Relaxed surfaces of IrCuZn3 (Cmmm)

Miller indices refer to the conventional cell with roughly a = 19.1 Å, b = 3.8 Å, c = 3.6 Å. A slab's termination, or an adsorbate's site, needn't be the most stable one. Unless it was free, the lattice is the bulk crystal's, which may come from another functional.

A (511) slab (10 Cu, 10 Ir and 30 Zn atoms), relaxed in r2SCAN:
50
Lattice="5.296 0 0 -1.5182 11.4889 0 0 0 23.0981" pbc="T T F"
Zn -0.064 1.498 7.019
Zn 2.558 1.51 7.076
Zn 3.875 3.884 7.136
Zn 2.434 6.03 7.115
Zn 1.182 8.412 7.139
Zn -0.291 10.618 7.05
Cu -0.141 6.111 7.312
Cu 3.734 8.333 7.266
Ir 1.209 3.753 7.404
Ir 2.388 10.744 7.412
Ir 3.948 2.273 9.323
Cu 1.215 6.811 9.35
Zn 0.016 0.02 9.393
Zn 2.62 0.035 9.413
Zn -0.104 4.583 9.419
Zn 3.872 6.879 9.354
Zn 2.487 9.087 9.363
Ir -0.135 9.211 9.382
Zn 1.296 2.34 9.466
Cu 2.604 4.647 9.457
Zn 2.667 3.078 11.529
Cu 3.943 5.328 11.524
Zn -0.075 7.579 11.489
Ir 2.579 7.672 11.532
Zn 1.208 9.964 11.549
Zn 3.856 9.964 11.549
Ir 1.355 0.767 11.567
Zn 4.008 0.861 11.609
Cu -0.01 3.112 11.574
Zn 1.267 5.362 11.569
Cu 1.33 3.793 13.641
Zn 2.637 6.1 13.632
Zn 0.062 1.561 13.744
Cu 2.718 1.628 13.748
Zn 4.038 3.857 13.679
Zn 1.314 8.405 13.685
Zn 3.918 8.42 13.705
Ir 2.55 10.718 13.717
Zn -0.072 10.841 13.735
Ir -0.014 6.167 13.776
Ir 2.724 4.687 15.694
Ir 0.027 9.185 15.686
Cu 0.199 0.107 15.832
Cu 4.075 2.329 15.786
Zn 2.751 0.028 15.959
Zn 1.5 2.41 15.984
Zn 0.058 4.556 15.962
Zn 1.375 6.93 16.022
Zn 2.706 9.311 16.048
Zn 3.997 6.942 16.079

A (311) slab (10 Cu, 10 Ir and 30 Zn atoms), relaxed in r2SCAN:
50
Lattice="5.296 0 0 1.2075 10.1966 0 0 0 26.0167" pbc="T T F"
Zn 2.468 5.302 7.285
Cu 5.151 5.335 7.39
Zn 3.882 3.199 7.568
Zn 5.246 0.949 7.909
Ir 1.221 3.18 7.868
Zn 2.572 0.956 7.976
Zn 2.441 8.897 8.423
Ir 5.141 9.082 8.766
Zn 3.87 6.829 8.894
Cu 1.204 6.723 9.024
Zn 5.208 4.478 9.687
Cu 2.619 4.551 9.698
Ir 3.941 2.211 10.065
Zn 1.295 2.293 10.18
Zn 0.015 0.022 10.57
Zn 2.638 0.022 10.579
Zn 5.213 7.822 11.015
Ir 2.58 7.978 11.002
Zn 1.295 5.71 11.538
Cu 3.932 5.673 11.514
Zn 2.67 3.451 12.043
Cu 5.291 3.52 12.08
Ir 1.369 1.187 12.518
Zn 4.018 1.292 12.581
Zn 1.285 9.166 13.008
Zn 3.933 9.166 13.008
Zn 2.641 6.843 13.435
Ir 5.29 6.948 13.499
Cu 1.368 4.616 13.936
Zn 3.989 4.685 13.973
Zn 5.364 2.426 14.478
Cu 2.727 2.463 14.503
Ir 4.079 0.158 15.014
Zn 1.446 0.313 15.002
Zn 1.348 8.113 15.446
Zn 4.021 8.113 15.437
Zn 5.364 5.842 15.837
Ir 2.718 5.924 15.951
Cu 4.039 3.585 16.319
Zn 1.451 3.658 16.33
Cu 5.454 1.412 16.993
Zn 2.788 1.307 17.123
Ir 2.726 9.25 17.251
Zn 5.425 9.435 17.594
Zn 4.087 7.18 18.04
Ir 5.438 4.956 18.148
Zn 1.413 7.186 18.107
Zn 2.777 4.936 18.449
Cu 1.508 2.8 18.626
Zn 4.191 2.833 18.732

A (100) slab (8 Cu, 8 Ir and 24 Zn atoms), relaxed in r2SCAN:
40
Lattice="5.296 0 0 0.1553 5.2937 0 0 0 33.1038" pbc="T T F"
Zn 0 0 7.272
Zn 2.648 0 7.311
Zn 3.922 1.61 8.937
Zn 1.529 3.684 8.937
Ir 1.267 1.126 9.112
Ir 4.185 4.168 9.112
Zn 2.648 0 10.923
Zn 0.078 2.647 10.873
Cu 2.726 2.647 10.942
Cu 0 0 11.089
Cu 1.378 1.348 12.717
Cu 4.073 3.946 12.717
Zn 3.987 1.351 12.789
Zn 1.464 3.942 12.789
Ir 0 0 14.644
Zn 2.648 0 14.563
Zn 0.078 2.647 14.566
Ir 2.726 2.647 14.748
Zn 1.349 1.308 16.552
Zn 4.034 1.301 16.552
Zn 1.417 3.993 16.552
Zn 4.103 3.986 16.552
Ir 2.726 2.647 18.356
Ir 0 0 18.459
Zn 2.648 0 18.54
Zn 0.078 2.647 18.538
Zn 3.987 1.351 20.315
Zn 1.464 3.942 20.315
Cu 1.378 1.348 20.387
Cu 4.073 3.946 20.387
Cu 0 0 22.014
Zn 2.648 0 22.181
Zn 0.078 2.647 22.231
Cu 2.726 2.647 22.162
Ir 1.267 1.126 23.992
Ir 4.185 4.168 23.992
Zn 3.922 1.61 24.166
Zn 1.529 3.684 24.166
Zn 0 0 25.832
Zn 2.648 0 25.792
